Relaxed structures from a DFT study of gaseous HfCl(OH)3; name: chlorotrihydroxohafnium

They can include metastable forms and fragments. An ion may have rearranged or come apart. Learned potentials proposed many of the starting structures.

The neutral form of HfCl(OH)3 (1 Cl, 3 H, 1 Hf and 3 O atoms, singlet), relaxed in ωB97X-D3(BJ):
8
pbc="F F F"
Hf 0.303 0.043 -0.094
Cl 2.559 0.352 -0.771
O 0.281 -0.782 1.639
H 0.169 -0.985 2.561
O -0.564 1.753 -0.019
H -1.128 2.508 -0.15
O -0.582 -1.086 -1.369
H -1.039 -1.802 -1.798

The cation of HfCl(OH)3 (1 Cl, 3 H, 1 Hf and 3 O atoms, charge +1, doublet), relaxed in ωB97X-D3(BJ):
8
pbc="F F F"
Hf 0.132 -0.172 -0.01
Cl 1.843 1.503 -0.484
O 0.389 -1.243 1.511
H 0.464 -1.838 2.257
O -0.447 1.714 0.385
H -0.766 2.571 0.073
O -0.612 -0.993 -1.526
H -1.003 -1.543 -2.207
